Relaxed crystal structures

Y2In (P63/mmc), relaxed in r2SCAN:
{"group": "P6_3/mmc", "cell": {"a": 5.39, "c": 6.775}, "sites": [["Y", "2a", 0, 0, 0], ["Y", "2d", "1/3", "2/3", 0.75], ["In", "2c", "1/3", "2/3", 0.25]]}

YIn (P4/mmm), relaxed in r2SCAN:
{"group": "P4/mmm", "cell": {"a": 3.467, "c": 4.386}, "sites": [["Y", "1a", 0, 0, 0], ["In", "1d", 0.5, 0.5, 0.5]]}

YIn (Cmcm), relaxed in r2SCAN:
{"group": "Cmcm", "cell": {"a": 4.546, "b": 11.43, "c": 4.36}, "sites": [["Y", "4c", 0, 0.137, 0.25], ["In", "4c", 0, 0.4162, 0.25]]}

Y3In (Pm-3m), relaxed in r2SCAN:
{"group": "Pm-3m", "cell": {"a": 4.876}, "sites": [["In", "1a", 0, 0, 0], ["Y", "3c", 0, 0.5, 0.5]]}

YIn2 (Imma), relaxed in r2SCAN:
{"group": "Imma", "cell": {"a": 4.626, "b": 7.329, "c": 9.071}, "sites": [["Y", "4e", 0, 0.25, 0.56], ["In", "8h", 0, 0.0444, 0.157]]}
